Relaxed structures from a DFT study of the bcc Mo(110) / C2/m CuAl(010) junction

They can include metastable forms and reference structures, such as a clean host or a free molecule. Learned potentials proposed many of the starting structures, and made any amorphous part.

The stack (Al51Cu51Mo95), relaxed in r2SCAN under constraints:
197
Lattice="6.8607 0 0 0.0053 19.5342 0 0 0 33" pbc="T T F"
Mo 2.167 0.514 6.5
Mo 6.5 1.542 6.5
Mo 3.973 2.57 6.5
Mo 1.445 3.598 6.5
Mo 5.779 4.627 6.5
Mo 3.251 5.655 6.5
Mo 0.724 6.683 6.5
Mo 5.057 7.711 6.5
Mo 2.53 8.739 6.5
Mo 0.003 9.767 6.5
Mo 4.336 10.795 6.5
Mo 1.809 11.823 6.5
Mo 6.142 12.851 6.5
Mo 3.615 13.88 6.5
Mo 1.087 14.908 6.5
Mo 5.421 15.936 6.5
Mo 2.893 16.964 6.5
Mo 0.366 17.992 6.5
Mo 4.699 19.02 6.5
Mo 0 0 8.724
Mo 4.333 1.028 8.724
Mo 1.806 2.056 8.724
Mo 6.139 3.084 8.724
Mo 3.612 4.112 8.724
Mo 1.085 5.141 8.724
Mo 5.418 6.169 8.724
Mo 2.891 7.197 8.724
Mo 0.363 8.225 8.724
Mo 4.697 9.253 8.724
Mo 2.169 10.281 8.724
Mo 6.503 11.309 8.724
Mo 3.975 12.337 8.724
Mo 1.448 13.366 8.724
Mo 5.781 14.394 8.724
Mo 3.254 15.422 8.724
Mo 0.727 16.45 8.724
Mo 5.06 17.478 8.724
Mo 2.533 18.506 8.724
Mo 2.148 0.515 10.944
Mo 6.477 1.544 10.946
Mo 4.361 10.794 10.948
Mo 1.831 11.822 10.945
Mo 6.159 12.849 10.944
Mo 3.627 13.877 10.944
Mo 1.095 14.907 10.943
Mo 5.422 15.934 10.949
Mo 2.888 16.962 10.94
Mo 0.355 17.994 10.944
Mo 4.685 19.023 10.944
Mo 3.946 2.571 10.953
Mo 1.424 3.599 10.96
Mo 5.763 4.626 10.964
Mo 3.242 5.654 10.965
Mo 0.727 6.683 10.966
Mo 5.069 7.709 10.964
Mo 2.549 8.738 10.962
Mo 0.029 9.766 10.954
Mo 1.468 13.37 13.147
Mo 2.516 18.505 13.147
Mo 6.834 0 13.157
Mo 4.301 1.023 13.158
Mo 1.756 2.058 13.163
Mo 6.082 3.078 13.176
Mo 3.564 4.111 13.194
Mo 1.059 5.14 13.201
Mo 5.411 6.164 13.204
Mo 2.906 7.192 13.201
Mo 0.404 8.222 13.196
Mo 4.754 9.255 13.172
Mo 2.221 10.276 13.163
Mo 6.543 11.314 13.157
Mo 4.007 12.342 13.154
Mo 5.795 14.407 13.163
Mo 3.259 15.422 13.166
Mo 0.727 16.453 13.168
Mo 5.05 17.469 13.162
Mo 2.136 0.439 15.319
Mo 1.877 11.884 15.336
Mo 3.623 13.915 15.338
Mo 0.357 17.98 15.344
Mo 4.681 18.991 15.346
Mo 6.436 1.534 15.386
Mo 3.834 2.536 15.377
Mo 1.333 3.574 15.392
Mo 5.707 4.605 15.401
Mo 3.216 5.644 15.431
Mo 0.742 6.676 15.423
Mo 5.109 7.702 15.388
Mo 2.641 8.736 15.385
Mo 0.129 9.79 15.383
Mo 4.413 10.813 15.373
Mo 6.169 12.903 15.354
Mo 1.104 14.925 15.38
Mo 5.428 15.949 15.396
Mo 2.894 16.957 15.384
Al 1.492 1.712 17.514
Al 5.42 9.524 17.528
Al 2.65 10.533 17.499
Al 0.161 11.57 17.483
Al 4.455 12.506 17.53
Cu 3.855 0.718 17.553
Al 5.287 2.716 17.583
Cu 2.673 3.784 17.624
Cu 1.238 8.588 17.611
Cu 1.91 18.535 17.631
Al 6.355 19.443 17.559
Cu 2.052 13.363 17.655
Al 6.616 14.386 17.679
Cu 4.226 15.043 17.692
Cu 1.98 15.956 17.708
Cu 6.602 16.899 17.704
Al 4.211 17.556 17.683
Al 0.195 4.633 17.772
Cu 4.552 5.246 17.767
Cu 1.942 6.168 17.756
Cu 6.269 7.052 17.753
Al 3.729 7.622 17.784
Cu 3.146 2.303 19.618
Cu 0.926 10.104 19.626
Cu 5.469 11.1 19.623
Cu 0.917 0.302 19.689
Cu 5.434 1.27 19.689
Cu 3.082 12.05 19.679
Al 2.789 14.727 19.72
Al 5.424 15.958 19.73
Al 1.215 17.186 19.721
Cu 5.338 3.809 19.792
Al 2.855 5.001 19.761
Al 1.152 7.38 19.761
Cu 5.583 8.556 19.786
Cu 5.223 13.588 19.754
Cu 5.625 18.323 19.766
Al 3.337 19.258 19.818
Al 0.691 2.831 19.916
Al 5.431 6.181 19.883
Al 0.669 12.693 19.886
Al 3.368 9.533 19.951
Al 6.287 0.122 21.779
Al 2.046 1.293 21.79
Al 4.605 2.464 21.776
Cu 2.154 3.67 21.801
Cu 4.312 5.099 21.815
Cu 2.007 6.185 21.798
Cu 6.565 7.268 21.816
Cu 1.866 8.7 21.802
Al 6.279 9.915 21.765
Al 1.986 11.079 21.803
Al 4.596 12.24 21.766
Cu 2.145 13.45 21.794
Cu 4.305 14.902 21.788
Cu 2.01 15.956 21.778
Cu 6.571 17.006 21.791
Al 4.118 17.475 21.821
Cu 1.873 18.462 21.783
Al 6.785 4.682 21.863
Al 4.094 7.68 21.877
Al 6.756 14.451 21.851
Cu 0.888 0.239 23.838
Cu 5.438 1.303 23.838
Cu 3.127 2.367 23.838
Al 0.678 2.827 23.838
Cu 5.318 3.818 23.838
Al 2.823 4.994 23.838
Al 5.439 6.186 23.838
Al 1.195 7.379 23.838
Cu 5.561 8.555 23.838
Al 3.34 9.545 23.838
Cu 0.891 10.006 23.838
Cu 5.441 11.07 23.838
Cu 3.13 12.134 23.838
Al 0.68 12.594 23.838
Cu 5.321 13.585 23.838
Al 2.825 14.761 23.838
Al 5.442 15.953 23.838
Al 1.198 17.146 23.838
Cu 5.563 18.322 23.838
Al 3.343 19.313 23.838
Al 6.252 0.11 25.874
Al 2.008 1.303 25.874
Al 4.624 2.495 25.874
Cu 2.129 3.671 25.874
Al 6.769 4.662 25.874
Cu 4.32 5.122 25.874
Cu 2.009 6.186 25.874
Cu 6.559 7.25 25.874
Al 4.109 7.711 25.874
Cu 1.889 8.701 25.874
Al 6.254 9.878 25.874
Al 2.01 11.07 25.874
Al 4.627 12.262 25.874
Cu 2.131 13.438 25.874
Al 6.772 14.429 25.874
Cu 4.322 14.889 25.874
Cu 2.011 15.953 25.874
Cu 6.561 17.017 25.874
Al 4.112 17.478 25.874
Cu 1.891 18.468 25.874

The stack (Al51Cu51Mo95), relaxed in r2SCAN under constraints:
197
Lattice="6.8607 0 0 0.0053 19.5342 0 0 0 33" pbc="T T F"
Mo 2.167 0.514 6.5
Mo 6.5 1.542 6.5
Mo 3.973 2.57 6.5
Mo 1.445 3.598 6.5
Mo 5.779 4.627 6.5
Mo 3.251 5.655 6.5
Mo 0.724 6.683 6.5
Mo 5.057 7.711 6.5
Mo 2.53 8.739 6.5
Mo 0.003 9.767 6.5
Mo 4.336 10.795 6.5
Mo 1.809 11.823 6.5
Mo 6.142 12.851 6.5
Mo 3.615 13.88 6.5
Mo 1.087 14.908 6.5
Mo 5.421 15.936 6.5
Mo 2.893 16.964 6.5
Mo 0.366 17.992 6.5
Mo 4.699 19.02 6.5
Mo 0 0 8.724
Mo 4.333 1.028 8.724
Mo 1.806 2.056 8.724
Mo 6.139 3.084 8.724
Mo 3.612 4.112 8.724
Mo 1.085 5.141 8.724
Mo 5.418 6.169 8.724
Mo 2.891 7.197 8.724
Mo 0.363 8.225 8.724
Mo 4.697 9.253 8.724
Mo 2.169 10.281 8.724
Mo 6.503 11.309 8.724
Mo 3.975 12.337 8.724
Mo 1.448 13.366 8.724
Mo 5.781 14.394 8.724
Mo 3.254 15.422 8.724
Mo 0.727 16.45 8.724
Mo 5.06 17.478 8.724
Mo 2.533 18.506 8.724
Mo 2.186 0.513 10.944
Mo 6.514 1.543 10.943
Mo 3.981 2.57 10.945
Mo 1.449 3.6 10.946
Mo 5.775 4.63 10.945
Mo 0.709 6.684 10.946
Mo 5.038 7.714 10.948
Mo 2.509 8.739 10.948
Mo 6.843 9.768 10.949
Mo 4.724 19.019 10.948
Mo 3.241 5.656 10.951
Mo 4.317 10.796 10.952
Mo 1.795 11.824 10.956
Mo 6.139 12.853 10.963
Mo 3.614 13.881 10.964
Mo 1.092 14.908 10.959
Mo 5.435 15.936 10.96
Mo 2.913 16.964 10.956
Mo 0.389 17.993 10.953
Mo 4.358 1.03 13.158
Mo 1.823 2.053 13.16
Mo 6.144 3.083 13.151
Mo 3.606 4.12 13.167
Mo 1.067 5.136 13.176
Mo 5.393 6.165 13.168
Mo 2.859 7.184 13.165
Mo 0.332 8.219 13.155
Mo 4.661 9.248 13.152
Mo 2.136 10.283 13.161
Mo 6.47 11.317 13.175
Mo 3.954 12.337 13.179
Mo 1.436 13.367 13.205
Mo 5.785 14.395 13.204
Mo 3.278 15.425 13.192
Mo 0.762 16.451 13.183
Mo 5.11 17.478 13.175
Mo 2.589 18.511 13.165
Mo 0.049 19.531 13.158
Mo 6.517 1.59 15.318
Mo 3.97 2.583 15.346
Mo 4.992 7.688 15.341
Mo 2.227 0.501 15.383
Mo 1.424 3.594 15.351
Mo 5.752 4.621 15.394
Mo 3.223 5.624 15.401
Mo 0.687 6.65 15.376
Mo 2.46 8.71 15.368
Mo 6.801 9.75 15.356
Mo 4.269 10.791 15.352
Mo 1.76 11.863 15.354
Mo 6.074 12.884 15.437
Mo 3.616 13.9 15.434
Mo 1.107 14.917 15.413
Mo 5.477 15.946 15.399
Mo 2.975 16.983 15.368
Mo 0.469 18.01 15.367
Mo 4.829 19.031 15.375
Al 0.182 0.244 17.496
Cu 4.677 1.241 17.522
Al 6.556 8.121 17.528
Al 4.044 9.077 17.549
Al 1.603 10.19 17.506
Al 2.214 2.062 17.553
Cu 6.67 2.956 17.628
Al 2.108 7.103 17.638
Al 5.884 11.003 17.563
Cu 3.387 11.849 17.581
Cu 0.645 12.744 17.649
Cu 5.966 17.622 17.61
Al 3.315 18.708 17.558
Al 4.402 3.971 17.691
Cu 2.018 4.586 17.718
Cu 6.675 5.543 17.74
Cu 4.453 6.489 17.71
Cu 2.331 14.342 17.742
Cu 6.632 15.144 17.695
Cu 4.053 16.127 17.712
Al 1.528 16.745 17.68
Al 4.809 13.72 17.952
Cu 5.408 19.122 19.587
Cu 3.121 0.62 19.662
Cu 0.799 1.594 19.679
Al 0.527 4.242 19.728
Al 3.158 5.49 19.739
Cu 5.501 9.334 19.672
Cu 3.065 10.325 19.682
Cu 0.692 11.309 19.707
Al 5.704 16.376 19.719
Al 5.249 2.174 19.795
Cu 2.973 3.118 19.762
Al 5.786 6.649 19.791
Cu 3.368 7.852 19.771
Cu 2.882 12.859 19.776
Al 0.5 14.013 19.766
Cu 3.227 17.607 19.76
Al 0.991 18.56 19.842
Al 1.076 8.756 19.891
Al 3.111 15.24 19.867
Al 5.081 11.821 20.053
Al 6.526 0.586 21.769
Al 2.285 1.77 21.771
Cu 6.701 2.953 21.783
Al 4.455 3.943 21.814
Cu 2.005 4.415 21.797
Cu 6.564 5.453 21.807
Cu 4.258 6.517 21.807
Cu 6.433 7.967 21.798
Al 3.978 9.189 21.778
Al 6.578 10.33 21.833
Al 2.277 11.523 21.782
Cu 6.668 12.72 21.813
Cu 1.981 14.162 21.811
Cu 6.551 15.242 21.797
Cu 4.249 16.332 21.8
Cu 6.404 17.748 21.774
Al 3.959 18.959 21.761
Al 1.812 6.971 21.856
Al 4.45 13.764 21.882
Al 1.777 16.751 21.852
Cu 3.12 0.585 23.84
Cu 0.809 1.649 23.84
Al 5.22 2.109 23.84
Cu 3 3.1 23.84
Al 0.505 4.276 23.84
Al 3.121 5.468 23.84
Al 5.738 6.661 23.84
Cu 3.243 7.837 23.84
Al 1.022 8.827 23.84
Cu 5.433 9.288 23.84
Cu 3.123 10.352 23.84
Cu 0.812 11.416 23.84
Al 5.223 11.876 23.84
Cu 3.003 12.867 23.84
Al 0.508 14.043 23.84
Al 3.124 15.235 23.84
Al 5.74 16.428 23.84
Cu 3.245 17.604 23.84
Al 1.025 18.595 23.84
Cu 5.436 19.055 23.84
Al 6.55 0.585 25.876
Al 2.306 1.777 25.876
Cu 6.672 2.953 25.876
Al 4.451 3.944 25.876
Cu 2.002 4.404 25.876
Cu 6.552 5.468 25.876
Cu 4.241 6.532 25.876
Al 1.791 6.993 25.876
Cu 6.432 7.983 25.876
Al 3.937 9.16 25.876
Al 6.553 10.352 25.876
Al 2.309 11.544 25.876
Cu 6.674 12.72 25.876
Al 4.454 13.711 25.876
Cu 2.004 14.171 25.876
Cu 6.554 15.235 25.876
Cu 4.244 16.299 25.876
Al 1.794 16.76 25.876
Cu 6.434 17.75 25.876
Al 3.939 18.927 25.876

The stack (Al51Cu51Mo95), relaxed in r2SCAN under constraints:
197
Lattice="6.8607 0 0 0.0053 19.5342 0 0 0 33" pbc="T T F"
Mo 2.167 0.514 6.5
Mo 6.5 1.542 6.5
Mo 3.973 2.57 6.5
Mo 1.445 3.598 6.5
Mo 5.779 4.627 6.5
Mo 3.251 5.655 6.5
Mo 0.724 6.683 6.5
Mo 5.057 7.711 6.5
Mo 2.53 8.739 6.5
Mo 0.003 9.767 6.5
Mo 4.336 10.795 6.5
Mo 1.809 11.823 6.5
Mo 6.142 12.851 6.5
Mo 3.615 13.88 6.5
Mo 1.087 14.908 6.5
Mo 5.421 15.936 6.5
Mo 2.893 16.964 6.5
Mo 0.366 17.992 6.5
Mo 4.699 19.02 6.5
Mo 0 0 8.724
Mo 4.333 1.028 8.724
Mo 1.806 2.056 8.724
Mo 6.139 3.084 8.724
Mo 3.612 4.112 8.724
Mo 1.085 5.141 8.724
Mo 5.418 6.169 8.724
Mo 2.891 7.197 8.724
Mo 0.363 8.225 8.724
Mo 4.697 9.253 8.724
Mo 2.169 10.281 8.724
Mo 6.503 11.309 8.724
Mo 3.975 12.337 8.724
Mo 1.448 13.366 8.724
Mo 5.781 14.394 8.724
Mo 3.254 15.422 8.724
Mo 0.727 16.45 8.724
Mo 5.06 17.478 8.724
Mo 2.533 18.506 8.724
Mo 2.147 0.517 10.943
Mo 6.475 1.543 10.947
Mo 4.361 10.794 10.948
Mo 1.831 11.822 10.945
Mo 6.161 12.85 10.942
Mo 3.63 13.879 10.943
Mo 1.097 14.907 10.948
Mo 5.425 15.936 10.941
Mo 2.891 16.964 10.946
Mo 0.357 17.993 10.943
Mo 4.684 19.022 10.944
Mo 3.947 2.572 10.955
Mo 1.42 3.598 10.962
Mo 5.761 4.628 10.968
Mo 3.245 5.655 10.968
Mo 0.727 6.679 10.967
Mo 5.067 7.71 10.963
Mo 2.548 8.737 10.957
Mo 0.025 9.765 10.951
Mo 4.007 12.341 13.15
Mo 4.291 1.029 13.155
Mo 1.758 2.052 13.16
Mo 6.08 3.084 13.174
Mo 3.56 4.111 13.196
Mo 1.061 5.137 13.203
Mo 5.408 6.168 13.204
Mo 2.907 7.194 13.214
Mo 0.397 8.224 13.183
Mo 4.738 9.25 13.173
Mo 2.219 10.286 13.165
Mo 6.548 11.312 13.151
Mo 1.478 13.37 13.167
Mo 5.801 14.394 13.161
Mo 3.269 15.423 13.17
Mo 0.73 16.438 13.17
Mo 5.056 17.477 13.154
Mo 2.517 18.495 13.155
Mo 6.842 19.528 13.152
Mo 2.135 0.474 15.339
Mo 6.405 1.48 15.338
Mo 0.069 9.802 15.335
Mo 4.442 10.845 15.342
Mo 6.174 12.891 15.322
Mo 4.685 18.955 15.328
Mo 3.846 2.558 15.419
Mo 1.332 3.568 15.391
Mo 5.696 4.644 15.373
Mo 3.213 5.68 15.434
Mo 0.716 6.692 15.44
Mo 5.137 7.723 15.431
Mo 2.616 8.754 15.384
Mo 1.874 11.852 15.385
Mo 3.64 13.889 15.361
Mo 1.111 14.915 15.385
Mo 5.433 15.924 15.396
Mo 2.908 16.944 15.372
Mo 0.357 17.95 15.373
Al 3.956 0.748 17.527
Al 1.242 1.717 17.491
Al 5.538 2.85 17.478
Al 2.945 10.518 17.534
Al 0.07 11.532 17.521
Al 1.082 8.729 17.564
Cu 5.42 9.603 17.591
Cu 4.488 12.508 17.608
Cu 6.568 14.166 17.643
Al 1.907 18.505 17.578
Cu 6.333 19.401 17.568
Al 2.701 3.881 17.741
Cu 0.254 4.606 17.653
Cu 4.515 5.345 17.729
Cu 3.805 7.848 17.692
Al 2.128 13.459 17.65
Cu 4.28 15.119 17.678
Cu 2.014 16.009 17.719
Al 6.517 16.687 17.747
Cu 4.285 17.663 17.677
Cu 1.969 6.346 17.799
Al 6.23 6.898 17.895
Cu 5.436 1.473 19.635
Cu 0.905 0.428 19.689
Cu 0.752 2.963 19.65
Cu 3.239 9.242 19.712
Cu 0.937 10.249 19.651
Cu 5.408 11.222 19.662
Cu 0.696 12.735 19.733
Al 5.127 13.891 19.694
Al 0.901 15.092 19.736
Al 3.543 16.336 19.721
Cu 3.257 18.98 19.719
Al 5.22 4.165 19.773
Al 3.586 6.525 19.766
Cu 1.074 7.712 19.826
Cu 1.091 17.469 19.779
Al 5.674 18.427 19.823
Al 2.991 1.989 19.898
Al 0.996 5.333 19.867
Al 5.695 8.708 19.933
Al 2.991 11.849 19.884
Al 4.377 0.452 21.796
Al 0.093 1.646 21.753
Cu 4.49 2.825 21.79
Cu 6.673 4.263 21.8
Cu 4.368 5.34 21.815
Cu 2.071 6.415 21.816
Al 6.458 6.845 21.837
Cu 4.22 7.857 21.806
Al 1.742 9.071 21.79
Al 4.329 10.24 21.811
Al 0.063 11.407 21.762
Cu 4.481 12.612 21.778
Al 2.233 13.61 21.848
Cu 6.642 14.054 21.781
Cu 4.352 15.112 21.772
Cu 2.051 16.164 21.793
Al 6.456 16.628 21.821
Cu 4.214 17.62 21.79
Al 1.759 18.821 21.782
Al 2.271 3.835 21.88
Cu 0.916 0.46 23.837
Cu 5.466 1.524 23.837
Al 3.016 1.984 23.837
Cu 0.796 2.975 23.837
Al 5.162 4.151 23.837
Al 0.917 5.343 23.837
Al 3.534 6.536 23.837
Cu 1.039 7.712 23.837
Al 5.679 8.703 23.837
Cu 3.229 9.163 23.837
Cu 0.919 10.227 23.837
Cu 5.469 11.291 23.837
Al 3.019 11.751 23.837
Cu 0.799 12.742 23.837
Al 5.164 13.918 23.837
Al 0.92 15.111 23.837
Al 3.536 16.303 23.837
Cu 1.041 17.479 23.837
Al 5.681 18.47 23.837
Cu 3.232 18.93 23.837
Al 4.346 0.46 25.873
Al 0.102 1.652 25.873
Cu 4.468 2.828 25.873
Al 2.247 3.819 25.873
Cu 6.658 4.279 25.873
Cu 4.348 5.343 25.873
Cu 2.037 6.407 25.873
Al 6.448 6.868 25.873
Cu 4.228 7.858 25.873
Al 1.733 9.035 25.873
Al 4.349 10.227 25.873
Al 0.105 11.419 25.873
Cu 4.47 12.595 25.873
Al 2.25 13.586 25.873
Cu 6.661 14.046 25.873
Cu 4.35 15.111 25.873
Cu 2.039 16.175 25.873
Al 6.451 16.635 25.873
Cu 4.23 17.626 25.873
Al 1.735 18.802 25.873

The stack (Al50Cu50Mo95), relaxed in r2SCAN under constraints:
195
Lattice="6.8607 0 0 0.0053 19.5342 0 0 0 33" pbc="T T F"
Mo 2.167 0.514 6.5
Mo 6.5 1.542 6.5
Mo 3.973 2.57 6.5
Mo 1.445 3.598 6.5
Mo 5.779 4.627 6.5
Mo 3.251 5.655 6.5
Mo 0.724 6.683 6.5
Mo 5.057 7.711 6.5
Mo 2.53 8.739 6.5
Mo 0.003 9.767 6.5
Mo 4.336 10.795 6.5
Mo 1.809 11.823 6.5
Mo 6.142 12.851 6.5
Mo 3.615 13.88 6.5
Mo 1.087 14.908 6.5
Mo 5.421 15.936 6.5
Mo 2.893 16.964 6.5
Mo 0.366 17.992 6.5
Mo 4.699 19.02 6.5
Mo 0 0 8.724
Mo 4.333 1.028 8.724
Mo 1.806 2.056 8.724
Mo 6.139 3.084 8.724
Mo 3.612 4.112 8.724
Mo 1.085 5.141 8.724
Mo 5.418 6.169 8.724
Mo 2.891 7.197 8.724
Mo 0.363 8.225 8.724
Mo 4.697 9.253 8.724
Mo 2.169 10.281 8.724
Mo 6.503 11.309 8.724
Mo 3.975 12.337 8.724
Mo 1.448 13.366 8.724
Mo 5.781 14.394 8.724
Mo 3.254 15.422 8.724
Mo 0.727 16.45 8.724
Mo 5.06 17.478 8.724
Mo 2.533 18.506 8.724
Mo 0.726 6.678 10.947
Mo 5.054 7.705 10.943
Mo 2.522 8.735 10.941
Mo 6.849 9.763 10.942
Mo 4.321 10.791 10.939
Mo 1.793 11.82 10.937
Mo 6.128 12.853 10.938
Mo 3.605 13.885 10.935
Mo 1.084 14.917 10.943
Mo 2.175 0.513 10.975
Mo 6.508 1.536 10.968
Mo 3.982 2.564 10.961
Mo 1.456 3.592 10.961
Mo 5.788 4.619 10.953
Mo 3.258 5.647 10.953
Mo 5.419 15.947 10.951
Mo 2.897 16.976 10.96
Mo 0.372 18 10.972
Mo 4.707 19.022 10.975
Mo 2.138 10.28 13.147
Mo 6.467 11.306 13.147
Mo 3.946 12.329 13.139
Mo 1.42 13.363 13.141
Mo 5.768 14.395 13.134
Mo 4.35 1.016 13.211
Mo 1.823 2.054 13.197
Mo 6.157 3.08 13.181
Mo 3.636 4.114 13.181
Mo 1.102 5.137 13.175
Mo 5.434 6.177 13.162
Mo 2.894 7.197 13.165
Mo 0.36 8.228 13.155
Mo 4.677 9.259 13.154
Mo 3.251 15.426 13.162
Mo 0.728 16.46 13.183
Mo 5.067 17.487 13.21
Mo 2.55 18.507 13.219
Mo 0.021 19.525 13.221
Mo 5.074 7.721 15.324
Mo 2.501 8.793 15.348
Mo 1.75 11.842 15.329
Mo 6.078 12.848 15.322
Mo 3.603 13.883 15.305
Mo 1.071 14.83 15.33
Mo 6.536 1.544 15.383
Mo 3.986 2.611 15.373
Mo 1.462 3.642 15.373
Mo 5.823 4.648 15.399
Mo 3.316 5.688 15.37
Mo 0.765 6.678 15.377
Mo 6.785 9.8 15.352
Mo 4.264 10.833 15.366
Mo 5.447 15.881 15.359
Mo 2.909 16.872 15.388
Mo 0.4 17.931 15.441
Mo 2.224 0.494 15.46
Mo 4.735 18.954 15.49
Al 4.792 1.285 17.54
Cu 0.071 8.234 17.506
Al 4.578 9.205 17.5
Al 1.68 10.276 17.486
Cu 5.896 11.378 17.517
Cu 0.812 13.166 17.528
Cu 5.265 14.194 17.529
Al 0.351 0.153 17.576
Al 2.37 2.305 17.595
Cu 0.03 3.008 17.63
Al 2.447 7.379 17.555
Al 3.416 12.456 17.59
Cu 2.747 15.06 17.571
Al 0.393 16.045 17.568
Cu 4.778 16.838 17.649
Al 2.68 18.302 17.58
Cu 4.625 3.975 17.673
Cu 2.398 4.892 17.684
Cu 4.772 6.553 17.657
Al 0.063 5.515 17.763
Cu 1.46 8.971 19.633
Cu 6.04 9.991 19.59
Cu 1.351 11.58 19.597
Al 5.837 12.78 19.57
Al 4.221 15.226 19.604
Cu 5.84 0.293 19.693
Cu 1.115 1.72 19.698
Al 5.583 2.939 19.73
Al 1.376 4.061 19.728
Al 3.988 5.321 19.679
Cu 1.562 6.454 19.732
Cu 3.764 7.977 19.67
Al 1.628 13.998 19.652
Cu 1.721 16.373 19.667
Cu 1.405 18.813 19.717
Al 6.165 7.421 19.766
Al 3.586 10.561 19.772
Al 6.245 17.311 19.763
Cu 3.82 17.846 19.75
Al 3.403 0.803 19.859
Cu 4.721 6.657 21.736
Al 2.278 7.84 21.725
Al 4.917 9.035 21.721
Al 0.654 10.24 21.684
Cu 5.076 11.423 21.67
Cu 0.394 12.875 21.68
Cu 4.947 13.925 21.674
Cu 2.644 14.995 21.703
Al 0.186 15.45 21.721
Al 2.286 17.63 21.748
Al 0.578 0.448 21.753
Cu 4.958 1.645 21.761
Al 2.74 2.645 21.809
Cu 0.284 3.077 21.751
Cu 4.857 4.158 21.751
Cu 2.556 5.193 21.75
Al 0.1 5.655 21.776
Al 2.838 12.421 21.771
Cu 4.8 16.422 21.751
Al 4.881 18.801 21.791
Cu 6.001 0.332 23.777
Al 3.552 0.792 23.777
Cu 1.331 1.783 23.777
Al 5.697 2.959 23.777
Al 1.453 4.152 23.777
Al 4.069 5.344 23.777
Cu 1.574 6.52 23.777
Al 6.214 7.511 23.777
Cu 3.765 7.971 23.777
Cu 1.454 9.035 23.777
Cu 6.004 10.099 23.777
Al 3.554 10.56 23.777
Cu 1.334 11.55 23.777
Al 5.7 12.726 23.777
Al 1.455 13.919 23.777
Al 4.072 15.111 23.777
Cu 1.577 16.287 23.777
Al 6.217 17.278 23.777
Cu 3.767 17.738 23.777
Cu 1.457 18.802 23.777
Al 0.637 0.46 25.812
Cu 5.003 1.637 25.812
Al 2.783 2.627 25.812
Cu 0.333 3.088 25.812
Cu 4.883 4.152 25.812
Cu 2.572 5.216 25.812
Al 0.123 5.676 25.812
Cu 4.763 6.667 25.812
Al 2.268 7.843 25.812
Al 4.884 9.035 25.812
Al 0.64 10.227 25.812
Cu 5.006 11.404 25.812
Al 2.785 12.394 25.812
Cu 0.336 12.855 25.812
Cu 4.886 13.919 25.812
Cu 2.575 14.983 25.812
Al 0.125 15.443 25.812
Cu 4.766 16.434 25.812
Al 2.271 17.61 25.812
Al 4.887 18.802 25.812
